Relaxed structures from a DFT study of the gas-phase reaction HfCp2Cl2 + SiH3NHSiH3 → Hf(N(SiH3)2)Cp2Cl + HCl; second reactant: a molecular model of an imide bridge, surface modeled: silicon nitride

They can include metastable forms and fragments. Learned potentials proposed many of the starting structures.

A free molecule (10 C, 1 Cl, 16 H, 1 Hf, 1 N and 2 Si atoms, singlet), relaxed in ωB97X-D3(BJ):
31
pbc="F F F"
Hf 0.545 -0.193 0.006
C 0.502 2.142 -0.963
H -0.237 2.843 -0.576
C 1.799 1.945 -0.447
H 2.233 2.452 0.414
C 2.432 0.934 -1.223
H 3.437 0.544 -1.062
C 1.518 0.505 -2.209
H 1.702 -0.254 -2.967
C 0.307 1.229 -2.031
H -0.595 1.135 -2.635
C -1.28 -1.895 -0.334
H -2.314 -1.569 -0.232
C -0.514 -1.865 -1.523
H -0.862 -1.534 -2.5
C 0.783 -2.371 -1.218
H 1.608 -2.495 -1.918
C 0.805 -2.709 0.154
H 1.662 -3.096 0.704
C -0.461 -2.399 0.707
H -0.744 -2.499 1.755
Cl 2.199 -0.392 1.749
Si -2.391 1.224 0.614
H -2.431 1 -0.861
H -2.623 2.68 0.837
H -3.552 0.486 1.188
N -0.894 0.689 1.235
Si -0.678 0.824 2.936
H -1.94 1.393 3.502
H 0.432 1.738 3.308
H -0.451 -0.492 3.591
